Relaxed structures from a DFT study of an adlayer of EtCp on Ir(111)

They can include metastable forms and reference structures, such as a clean host or a free molecule. Learned potentials proposed many of the starting structures, and made any amorphous part.

A slab (C49H63Ir150), relaxed in rev-vdW-DF2 with the first 100 atoms held:
262
Lattice="13.643 0 0 -6.8215 11.8152 0 0 0 32.5" pbc="T T F"
Ir 1.364 0.788 6
Ir 4.093 0.788 6
Ir 6.821 0.788 6
Ir 9.55 0.788 6
Ir 12.279 0.788 6
Ir 0 3.151 6
Ir 2.729 3.151 6
Ir 5.457 3.151 6
Ir 8.186 3.151 6
Ir 10.914 3.151 6
Ir -1.364 5.514 6
Ir 1.364 5.514 6
Ir 4.093 5.514 6
Ir 6.822 5.514 6
Ir 9.55 5.514 6
Ir -2.729 7.877 6
Ir 0 7.877 6
Ir 2.729 7.877 6
Ir 5.457 7.877 6
Ir 8.186 7.877 6
Ir -4.093 10.24 6
Ir -1.364 10.24 6
Ir 1.364 10.24 6
Ir 4.093 10.24 6
Ir 6.822 10.24 6
Ir 0 0 8.228
Ir 2.729 0 8.228
Ir 5.457 0 8.228
Ir 8.186 0 8.228
Ir 10.914 0 8.228
Ir -1.364 2.363 8.228
Ir 1.364 2.363 8.228
Ir 4.093 2.363 8.228
Ir 6.822 2.363 8.228
Ir 9.55 2.363 8.228
Ir -2.729 4.726 8.228
Ir 0 4.726 8.228
Ir 2.729 4.726 8.228
Ir 5.457 4.726 8.228
Ir 8.186 4.726 8.228
Ir -4.093 7.089 8.228
Ir -1.364 7.089 8.228
Ir 1.364 7.089 8.228
Ir 4.093 7.089 8.228
Ir 6.821 7.089 8.228
Ir -5.457 9.452 8.228
Ir -2.729 9.452 8.228
Ir 0 9.452 8.228
Ir 2.729 9.452 8.228
Ir 5.457 9.452 8.228
Ir 0 1.575 10.456
Ir 2.729 1.575 10.456
Ir 5.457 1.575 10.456
Ir 8.186 1.575 10.456
Ir 10.914 1.575 10.456
Ir -1.364 3.938 10.456
Ir 1.364 3.938 10.456
Ir 4.093 3.938 10.456
Ir 6.822 3.938 10.456
Ir 9.55 3.938 10.456
Ir -2.729 6.301 10.456
Ir 0 6.301 10.456
Ir 2.729 6.301 10.456
Ir 5.457 6.301 10.456
Ir 8.186 6.301 10.456
Ir -4.093 8.665 10.456
Ir -1.364 8.665 10.456
Ir 1.364 8.665 10.456
Ir 4.093 8.665 10.456
Ir 6.821 8.665 10.456
Ir -5.457 11.027 10.456
Ir -2.729 11.027 10.456
Ir 0 11.027 10.456
Ir 2.729 11.027 10.456
Ir 5.457 11.027 10.456
Ir 1.364 0.788 12.684
Ir 4.093 0.788 12.684
Ir 6.821 0.788 12.684
Ir 9.55 0.788 12.684
Ir 12.279 0.788 12.684
Ir 0 3.151 12.684
Ir 2.729 3.151 12.684
Ir 5.457 3.151 12.684
Ir 8.186 3.151 12.684
Ir 10.914 3.151 12.684
Ir -1.364 5.514 12.684
Ir 1.364 5.514 12.684
Ir 4.093 5.514 12.684
Ir 6.822 5.514 12.684
Ir 9.55 5.514 12.684
Ir -2.729 7.877 12.684
Ir 0 7.877 12.684
Ir 2.729 7.877 12.684
Ir 5.457 7.877 12.684
Ir 8.186 7.877 12.684
Ir -4.093 10.24 12.684
Ir -1.364 10.24 12.684
Ir 1.364 10.24 12.684
Ir 4.093 10.24 12.684
Ir 6.822 10.24 12.684
Ir 5.456 0.011 14.888
Ir 8.197 0.006 14.925
Ir 1.361 2.377 14.904
Ir 4.099 2.354 14.875
Ir 6.817 2.365 14.91
Ir 9.539 2.368 14.935
Ir 12.26 2.365 14.894
Ir -0.002 4.714 14.928
Ir 2.733 4.729 14.89
Ir 5.477 4.725 14.873
Ir 10.916 4.706 14.916
Ir -1.364 7.098 14.901
Ir 1.38 7.095 14.921
Ir 4.093 7.096 14.898
Ir 6.835 7.084 14.897
Ir 9.541 7.079 14.894
Ir -2.721 9.438 14.89
Ir -0.003 9.445 14.905
Ir 5.475 9.445 14.913
Ir 2.743 9.461 14.896
Ir 8.174 9.458 14.934
Ir -6.816 11.811 14.906
Ir -4.101 11.807 14.891
Ir 8.172 4.712 14.974
Ir 4.064 11.813 14.954
Ir 0.033 1.569 17.035
Ir 2.707 1.576 17.043
Ir 4.115 3.942 16.995
Ir -2.729 6.334 17.047
Ir 5.445 6.293 17.015
Ir -4.063 8.668 17.047
Ir -2.736 11.006 17.03
Ir -0.043 11.01 17.03
Ir 8.132 1.559 17.145
Ir -0.013 6.324 17.051
Ir 2.707 6.309 17.128
Ir 8.213 6.326 17.145
Ir 1.333 8.653 17.089
Ir 4.162 8.667 17.111
Ir 5.49 11.005 17.053
Ir 10.905 1.526 17.177
Ir 5.388 1.553 17.207
Ir 9.596 3.95 17.155
Ir -1.313 3.971 17.22
Ir 1.396 3.961 17.17
Ir 6.857 8.67 17.201
Ir -5.453 11.069 17.217
Ir 6.798 3.967 17.298
Ir -1.385 8.686 17.257
Ir 2.701 11.024 17.263
H 3.646 5.841 18.947
C 2.426 9.484 18.889
H 1.455 8.866 19.014
C 11.784 1.724 19.149
H 2.72 3.504 19.144
C 6.085 1.224 19.203
C 7.453 1.81 19.168
C 10.413 2.092 19.2
C 5.125 2.295 19.248
C -1.061 2.954 19.158
C 10.28 3.573 19.172
C 7.774 6.644 19.23
C 3.724 8.858 19.224
C 7.239 3.286 19.274
C -1.957 4.079 19.269
C 2.033 4.343 19.348
C 2.579 5.72 19.286
H 7.185 5.724 19.294
C -5.216 11.286 19.349
C 5.84 3.584 19.393
H 5.892 7.848 19.375
H -2.343 7.886 19.441
C 6.983 7.89 19.43
C -1.516 8.621 19.423
H 12.171 0.79 19.529
H -0.05 2.952 19.536
H 3.756 7.802 19.482
H -4.933 10.22 19.471
C 2.39 10.788 19.522
H 5.902 0.215 19.587
H 3.696 0.275 19.618
H 9.683 1.434 19.634
H 4.112 2.195 19.624
H 7.955 3.906 19.8
H -2.225 6.123 19.81
H 0.266 7.28 19.811
H 1.441 11.272 19.753
C 2.656 0.347 19.91
H 8.121 1.385 19.922
H 9.595 4.014 19.9
H -0.595 5.519 20.027
H 6.293 11.119 20.041
C -1.65 5.25 20.145
H 5.433 5.628 20.076
C -0.304 8.149 20.121
H -2.885 10.283 20.083
C 8.851 6.714 20.183
C 4.314 9.739 20.225
C -1.927 9.796 20.212
C -6.391 11.613 20.171
H 9.599 5.942 20.314
C 5.318 4.586 20.408
H 4.24 4.423 20.536
C 2.228 6.361 20.499
C 7.583 8.551 20.54
C 3.519 10.831 20.458
C 1.392 4.257 20.639
H 2.47 7.379 20.794
H 5.185 9.462 20.814
C 2.184 1.028 21.01
C 8.718 7.844 20.991
H 7.202 9.442 21.031
C 0.769 0.705 21.137
H 0.936 3.365 21.064
C -0.034 8.967 21.18
C 1.55 5.45 21.339
C -1.072 9.985 21.266
H 11.185 0.777 21.398
C -1.952 4.944 21.617
C 3.651 11.78 21.621
H 2.951 2.906 21.746
H 7.063 4.704 21.738
H 9.503 0.465 21.783
H 6.883 0.738 21.817
C 6.001 4.417 21.775
H 10.637 4.661 21.773
H 0.101 1.089 21.912
H 4.064 1.557 21.865
H -3.033 8.257 21.896
H 0.81 8.876 21.869
C 3.003 1.829 21.986
H -1.333 4.106 21.977
H 5.941 3.373 22.124
H -1.745 5.822 22.245
C -4.089 8.16 22.2
H -4.463 10.306 22.292
H -2.184 11.479 22.294
C -1.251 10.914 22.429
H 5.506 5.056 22.522
C 6.74 0.06 22.672
C 1.172 5.719 22.766
H 0.437 6.542 22.805
H 5.102 10.662 22.817
H 0.858 11.322 22.826
H -4.127 7.292 22.882
C -4.523 9.421 22.943
C 4.093 11.09 22.916
H 0.672 4.831 23.186
H 2.894 6.982 23.244
H 3.407 10.272 23.185
H 8.081 9.34 23.301
H -1.393 10.305 23.343
C 2.585 1.646 23.448
H 6.565 0.677 23.568
H 1.557 2.001 23.619
H 3.121 5.265 23.638
C 2.386 6.085 23.63
H 2.625 0.588 23.749
H 4.118 11.808 23.749
H -3.881 9.598 23.818
H 3.247 2.218 24.115
H 2.086 6.287 24.669

A slab (C49H63Ir150), relaxed in rev-vdW-DF2 with the first 100 atoms held:
262
Lattice="13.643 0 0 -6.8215 11.8152 0 0 0 32.5" pbc="T T F"
Ir 1.364 0.788 6
Ir 4.093 0.788 6
Ir 6.821 0.788 6
Ir 9.55 0.788 6
Ir 12.279 0.788 6
Ir 0 3.151 6
Ir 2.729 3.151 6
Ir 5.457 3.151 6
Ir 8.186 3.151 6
Ir 10.914 3.151 6
Ir -1.364 5.514 6
Ir 1.364 5.514 6
Ir 4.093 5.514 6
Ir 6.822 5.514 6
Ir 9.55 5.514 6
Ir -2.729 7.877 6
Ir 0 7.877 6
Ir 2.729 7.877 6
Ir 5.457 7.877 6
Ir 8.186 7.877 6
Ir -4.093 10.24 6
Ir -1.364 10.24 6
Ir 1.364 10.24 6
Ir 4.093 10.24 6
Ir 6.822 10.24 6
Ir 0 0 8.228
Ir 2.729 0 8.228
Ir 5.457 0 8.228
Ir 8.186 0 8.228
Ir 10.914 0 8.228
Ir -1.364 2.363 8.228
Ir 1.364 2.363 8.228
Ir 4.093 2.363 8.228
Ir 6.822 2.363 8.228
Ir 9.55 2.363 8.228
Ir -2.729 4.726 8.228
Ir 0 4.726 8.228
Ir 2.729 4.726 8.228
Ir 5.457 4.726 8.228
Ir 8.186 4.726 8.228
Ir -4.093 7.089 8.228
Ir -1.364 7.089 8.228
Ir 1.364 7.089 8.228
Ir 4.093 7.089 8.228
Ir 6.821 7.089 8.228
Ir -5.457 9.452 8.228
Ir -2.729 9.452 8.228
Ir 0 9.452 8.228
Ir 2.729 9.452 8.228
Ir 5.457 9.452 8.228
Ir 0 1.575 10.456
Ir 2.729 1.575 10.456
Ir 5.457 1.575 10.456
Ir 8.186 1.575 10.456
Ir 10.914 1.575 10.456
Ir -1.364 3.938 10.456
Ir 1.364 3.938 10.456
Ir 4.093 3.938 10.456
Ir 6.822 3.938 10.456
Ir 9.55 3.938 10.456
Ir -2.729 6.301 10.456
Ir 0 6.301 10.456
Ir 2.729 6.301 10.456
Ir 5.457 6.301 10.456
Ir 8.186 6.301 10.456
Ir -4.093 8.665 10.456
Ir -1.364 8.665 10.456
Ir 1.364 8.665 10.456
Ir 4.093 8.665 10.456
Ir 6.821 8.665 10.456
Ir -5.457 11.027 10.456
Ir -2.729 11.027 10.456
Ir 0 11.027 10.456
Ir 2.729 11.027 10.456
Ir 5.457 11.027 10.456
Ir 1.364 0.788 12.684
Ir 4.093 0.788 12.684
Ir 6.821 0.788 12.684
Ir 9.55 0.788 12.684
Ir 12.279 0.788 12.684
Ir 0 3.151 12.684
Ir 2.729 3.151 12.684
Ir 5.457 3.151 12.684
Ir 8.186 3.151 12.684
Ir 10.914 3.151 12.684
Ir -1.364 5.514 12.684
Ir 1.364 5.514 12.684
Ir 4.093 5.514 12.684
Ir 6.822 5.514 12.684
Ir 9.55 5.514 12.684
Ir -2.729 7.877 12.684
Ir 0 7.877 12.684
Ir 2.729 7.877 12.684
Ir 5.457 7.877 12.684
Ir 8.186 7.877 12.684
Ir -4.093 10.24 12.684
Ir -1.364 10.24 12.684
Ir 1.364 10.24 12.684
Ir 4.093 10.24 12.684
Ir 6.822 10.24 12.684
Ir 5.449 -0.001 14.901
Ir 1.365 2.363 14.863
Ir 4.113 2.361 14.899
Ir 6.82 2.364 14.898
Ir 9.565 2.378 14.884
Ir 12.263 2.369 14.891
Ir -2.723 4.727 14.915
Ir -0.023 4.73 14.895
Ir 2.733 4.741 14.883
Ir 5.483 4.726 14.893
Ir -1.366 7.106 14.906
Ir 1.392 7.095 14.93
Ir 4.094 7.085 14.927
Ir 6.845 7.096 14.895
Ir 9.54 7.092 14.927
Ir -0.009 9.439 14.902
Ir 2.746 9.449 14.891
Ir 5.457 9.449 14.901
Ir -4.1 11.793 14.891
Ir 1.37 11.804 14.881
Ir 4.072 11.805 14.94
Ir 6.823 11.807 14.905
Ir 8.18 4.729 14.96
Ir -2.756 9.429 14.95
Ir -5.44 9.458 14.955
Ir 8.186 1.543 16.996
Ir 0.032 1.601 17.021
Ir 2.741 1.608 17.032
Ir 1.365 3.935 17.011
Ir 4.093 3.922 17.041
Ir 5.457 6.279 17.036
Ir 5.485 11.007 17.049
Ir -0.017 11.052 17.028
Ir 9.585 3.926 17.116
Ir -2.688 6.333 17.059
Ir 0.025 6.296 17.055
Ir 1.368 8.634 17.087
Ir 6.801 8.681 17.077
Ir -2.751 11.039 17.066
Ir 10.913 1.524 17.171
Ir 5.421 1.562 17.195
Ir 6.811 3.884 17.182
Ir 8.208 6.248 17.24
Ir -1.333 8.703 17.176
Ir 4.141 8.664 17.151
Ir 2.698 11.039 17.23
Ir -5.464 11.161 17.25
Ir -1.32 3.964 17.272
Ir 2.758 6.241 17.263
Ir -4.083 8.661 17.45
C 2.323 9.623 18.86
H 1.364 8.962 18.975
H 3.619 4.455 19.101
C 7.262 6.729 19.135
C 7.026 8.192 19.096
C 11.668 1.698 19.183
C 10.284 2.069 19.173
H 7.945 2.77 19.188
C -1.185 2.951 19.229
C 10.149 3.545 19.155
C 5.926 1.878 19.317
C 6.888 3.021 19.306
C -2.094 4.065 19.296
C 3.086 5.431 19.312
C 8.669 6.474 19.331
H -2.133 8.438 19.299
C 8.366 8.782 19.276
C -1.158 8.958 19.315
C 3.597 8.996 19.251
H 6.364 0.864 19.352
H 6.489 6.021 19.429
C -5.342 11.789 19.378
H 9.488 1.435 19.55
H 1.008 4.569 19.528
H 3.549 7.944 19.549
C 2.249 10.918 19.507
H -4.396 11.216 19.482
H 12.057 0.763 19.578
H 2.613 1.951 19.591
C -4.301 7.781 19.569
H -0.195 2.958 19.683
H 6.193 8.576 19.69
H -1.996 11.031 19.715
H 1.313 11.454 19.662
H 9.039 5.575 19.809
H -2.324 6.13 19.771
H -5.173 9.717 19.796
H 9.407 3.938 19.86
H 0.164 7.211 19.896
C 1.809 1.309 19.956
C 1.788 5.184 19.972
C -1.28 10.257 20.005
H -0.724 5.485 20.068
C -0.197 8.207 20.133
H 6.644 10.405 20.108
C -1.79 5.25 20.157
H 4.884 6.492 20.23
C 3.843 6.191 20.324
C 4.142 9.875 20.284
C -6.425 11.305 20.271
C 5.032 2.145 20.418
C 6.544 3.838 20.424
C 3.326 10.962 20.489
H 4.229 1.482 20.74
H 7.112 4.697 20.782
C -3.58 8.04 20.891
H -3.299 9.102 20.938
H 4.976 9.605 20.931
H -2.655 7.473 21.036
C 1.112 1.496 21.124
C 5.427 3.31 21.094
C 1.769 5.798 21.191
C 0.152 8.959 21.223
C -0.529 10.235 21.161
C 0.206 0.374 21.287
C 3.058 6.424 21.423
H 10.954 0.871 21.516
C -2.136 4.978 21.628
C 10.178 0.1 21.656
H 9.219 0.646 21.69
H 1.967 3.331 21.783
H 10.427 4.83 21.779
H 6.186 0.438 21.893
H 0.933 5.804 21.893
H -1.623 4.069 21.98
H 8.194 8.366 21.991
H 0.836 8.66 22.02
H 13.134 0.27 22.105
H 8.788 6.688 22.076
C 9.1 7.744 22.056
C 1.293 2.554 22.163
H -1.818 5.816 22.267
C -0.52 11.229 22.281
H 0.327 3.059 22.359
H 3.825 3.771 22.448
C 4.923 3.822 22.411
H 5.187 4.886 22.501
H 3.085 8.26 22.498
C 3.438 7.22 22.634
H 4.54 7.293 22.688
H -2.63 11.045 22.816
H 0.453 11.191 22.802
H -4.046 7.965 23.013
H 4.545 10.681 23.02
C 3.587 11.221 23.003
H 2.791 10.49 23.214
H 2.792 1.481 23.331
C -1.642 10.932 23.291
C 1.825 1.984 23.485
H 5.235 1.99 23.562
C 5.519 3.05 23.596
H 6.62 3.102 23.585
H -1.568 9.897 23.66
H 10.422 0.141 23.821
H 1.133 1.242 23.911
H 1.781 6.672 23.951
C 2.882 6.675 23.953
H 3.216 5.642 24.132
H 1.968 2.781 24.231
H -1.597 11.606 24.16
H 5.166 3.466 24.552
H 3.209 7.291 24.803

A slab (C49H63Ir150), relaxed in rev-vdW-DF2 with the first 100 atoms held:
262
Lattice="13.643 0 0 -6.8215 11.8152 0 0 0 32.5" pbc="T T F"
Ir 1.364 0.788 6
Ir 4.093 0.788 6
Ir 6.821 0.788 6
Ir 9.55 0.788 6
Ir 12.279 0.788 6
Ir 0 3.151 6
Ir 2.729 3.151 6
Ir 5.457 3.151 6
Ir 8.186 3.151 6
Ir 10.914 3.151 6
Ir -1.364 5.514 6
Ir 1.364 5.514 6
Ir 4.093 5.514 6
Ir 6.822 5.514 6
Ir 9.55 5.514 6
Ir -2.729 7.877 6
Ir 0 7.877 6
Ir 2.729 7.877 6
Ir 5.457 7.877 6
Ir 8.186 7.877 6
Ir -4.093 10.24 6
Ir -1.364 10.24 6
Ir 1.364 10.24 6
Ir 4.093 10.24 6
Ir 6.822 10.24 6
Ir 0 0 8.228
Ir 2.729 0 8.228
Ir 5.457 0 8.228
Ir 8.186 0 8.228
Ir 10.914 0 8.228
Ir -1.364 2.363 8.228
Ir 1.364 2.363 8.228
Ir 4.093 2.363 8.228
Ir 6.822 2.363 8.228
Ir 9.55 2.363 8.228
Ir -2.729 4.726 8.228
Ir 0 4.726 8.228
Ir 2.729 4.726 8.228
Ir 5.457 4.726 8.228
Ir 8.186 4.726 8.228
Ir -4.093 7.089 8.228
Ir -1.364 7.089 8.228
Ir 1.364 7.089 8.228
Ir 4.093 7.089 8.228
Ir 6.821 7.089 8.228
Ir -5.457 9.452 8.228
Ir -2.729 9.452 8.228
Ir 0 9.452 8.228
Ir 2.729 9.452 8.228
Ir 5.457 9.452 8.228
Ir 0 1.575 10.456
Ir 2.729 1.575 10.456
Ir 5.457 1.575 10.456
Ir 8.186 1.575 10.456
Ir 10.914 1.575 10.456
Ir -1.364 3.938 10.456
Ir 1.364 3.938 10.456
Ir 4.093 3.938 10.456
Ir 6.822 3.938 10.456
Ir 9.55 3.938 10.456
Ir -2.729 6.301 10.456
Ir 0 6.301 10.456
Ir 2.729 6.301 10.456
Ir 5.457 6.301 10.456
Ir 8.186 6.301 10.456
Ir -4.093 8.665 10.456
Ir -1.364 8.665 10.456
Ir 1.364 8.665 10.456
Ir 4.093 8.665 10.456
Ir 6.821 8.665 10.456
Ir -5.457 11.027 10.456
Ir -2.729 11.027 10.456
Ir 0 11.027 10.456
Ir 2.729 11.027 10.456
Ir 5.457 11.027 10.456
Ir 1.364 0.788 12.684
Ir 4.093 0.788 12.684
Ir 6.821 0.788 12.684
Ir 9.55 0.788 12.684
Ir 12.279 0.788 12.684
Ir 0 3.151 12.684
Ir 2.729 3.151 12.684
Ir 5.457 3.151 12.684
Ir 8.186 3.151 12.684
Ir 10.914 3.151 12.684
Ir -1.364 5.514 12.684
Ir 1.364 5.514 12.684
Ir 4.093 5.514 12.684
Ir 6.822 5.514 12.684
Ir 9.55 5.514 12.684
Ir -2.729 7.877 12.684
Ir 0 7.877 12.684
Ir 2.729 7.877 12.684
Ir 5.457 7.877 12.684
Ir 8.186 7.877 12.684
Ir -4.093 10.24 12.684
Ir -1.364 10.24 12.684
Ir 1.364 10.24 12.684
Ir 4.093 10.24 12.684
Ir 6.822 10.24 12.684
Ir 0.001 0.002 14.901
Ir 5.469 0.019 14.892
Ir 10.925 -0.001 14.899
Ir -1.349 2.38 14.928
Ir 1.344 2.371 14.901
Ir 4.09 2.372 14.905
Ir 6.832 2.357 14.922
Ir 9.53 2.357 14.909
Ir -2.73 4.726 14.93
Ir -0.011 4.742 14.944
Ir 2.713 4.75 14.884
Ir 5.461 4.738 14.889
Ir 8.201 4.734 14.913
Ir -4.082 7.073 14.918
Ir 4.08 7.081 14.914
Ir 6.828 7.072 14.903
Ir -2.723 9.438 14.891
Ir -0.023 9.437 14.94
Ir -5.449 9.465 14.903
Ir 2.716 9.452 14.885
Ir 5.453 9.469 14.881
Ir -4.101 11.814 14.866
Ir 1.367 11.811 14.901
Ir -1.375 7.087 14.99
Ir 1.355 7.1 14.951
Ir 2.738 1.548 17.005
Ir 10.915 1.576 17.003
Ir 4.122 3.968 17.02
Ir 6.779 8.648 17.021
Ir -4.071 8.668 17.032
Ir 4.089 8.687 17.013
Ir -2.724 11.039 17.008
Ir 1.387 3.917 17.117
Ir 6.816 3.955 17.052
Ir -0.059 11.066 17.076
Ir 2.816 11.051 17.13
Ir -0.01 1.567 17.243
Ir 5.392 1.628 17.163
Ir 8.151 1.556 17.237
Ir -1.358 3.907 17.188
Ir 9.525 3.893 17.186
Ir 0.054 6.325 17.167
Ir 5.465 6.285 17.167
Ir 8.156 6.355 17.175
Ir 1.333 8.754 17.153
Ir -5.422 11.002 17.21
Ir 5.471 10.98 17.206
Ir -2.732 6.279 17.298
Ir 2.773 6.388 17.287
Ir -1.419 8.643 17.274
C 6.566 8.025 18.97
C 2.324 4.062 19.111
C 0.945 4.413 19.133
C 1.208 9.944 19.098
C 0.445 11.23 19.096
C 1.578 0.128 19.224
C 13.005 0.883 19.225
H 6.317 1.547 19.184
C 10.325 3.466 19.166
C 9.321 4.487 19.232
C 3.076 5.318 19.17
C 0.775 5.888 19.173
C 7.81 7.262 19.227
C 2.617 10.322 19.174
C -6.084 10.792 19.221
C 2.727 11.752 19.151
C 8.222 0.588 19.267
C 0.726 1.326 19.253
C 5.247 1.763 19.33
C -1.964 4.063 19.333
C -2.211 5.526 19.273
C 10.045 5.782 19.295
C 5.503 7.021 19.267
H -3.837 9.812 19.333
H -1.261 9.885 19.284
C 6.107 11.208 19.287
C 2.158 6.415 19.393
H 4.508 7.444 19.404
H 8.684 7.895 19.374
H 10.437 0.459 19.493
H 10.143 2.445 19.483
H 2.752 3.14 19.499
H 0.184 3.744 19.471
C -1.774 8.939 19.49
H 3.397 9.636 19.494
H 2.589 0.155 19.616
H 12.181 1.473 19.617
H 8.313 4.336 19.617
H 4.08 5.316 19.564
H 6.452 8.885 19.632
H 0.789 9.143 19.699
H 7.899 9.871 19.682
H 1.074 2.216 19.764
H 5.636 3.926 19.825
H -1.565 6.233 19.773
H 9.715 6.654 19.833
H -0.421 11.275 19.759
H 0.041 6.276 19.874
C -3.158 9.197 19.915
H -2.355 11.519 19.887
C 4.558 0.758 20.142
C 5.139 3 20.113
C 7.442 6.382 20.338
C 6.087 6.281 20.421
H 5.113 9.672 20.526
C 8.108 1.322 20.625
C 2.381 7.28 20.624
C -1.198 8.233 20.645
H 1.837 8.227 20.6
C 5.418 10.728 20.583
H 7.188 1.911 20.722
H 8.929 2.044 20.723
H 3.437 7.546 20.737
H -0.911 2.755 20.832
C -1.401 3.736 20.758
H -0.16 7.944 20.763
H 4.498 11.298 20.758
H -0.636 4.48 21.021
H 8.128 5.965 21.08
C -3.375 8.675 21.165
C 4.08 1.332 21.294
C 4.461 2.73 21.276
H 4.394 5.479 21.509
C -2.144 8.077 21.632
C 5.416 5.829 21.685
H -4.306 8.719 21.736
C 8.179 0.346 21.812
H 10.44 2.986 21.795
H 10.601 4.759 21.799
H 7.193 10.257 21.803
C 6.312 10.916 21.821
H 0.52 11.446 21.797
H 2.296 11.583 21.819
H 13.495 0.138 21.9
C 11.162 3.813 21.852
H 2.418 5.517 21.944
H 0.855 6.343 21.901
C 1.941 6.507 21.883
H 4.252 3.424 22.089
H 5.974 4.977 22.107
H -3.727 11.437 22.1
H 4.871 7.857 22.337
C 3.346 0.651 22.408
H 2.387 1.171 22.596
C 5.391 6.966 22.723
H 5.743 10.687 22.736
H 8.12 0.904 22.76
H -2 3.765 22.841
H 2.207 7.074 22.788
H -1.046 6.859 23.008
H 6.416 7.272 22.982
C -1.949 7.49 22.997
H -2.799 6.825 23.237
H 5.101 0.068 23.559
H 4.88 6.645 23.644
C 4.158 0.614 23.71
H -0.974 9.223 23.89
H 4.411 1.629 24.05
C -1.835 8.566 24.086
H -2.735 9.199 24.108
H 3.598 0.117 24.517
H -1.709 8.116 25.082
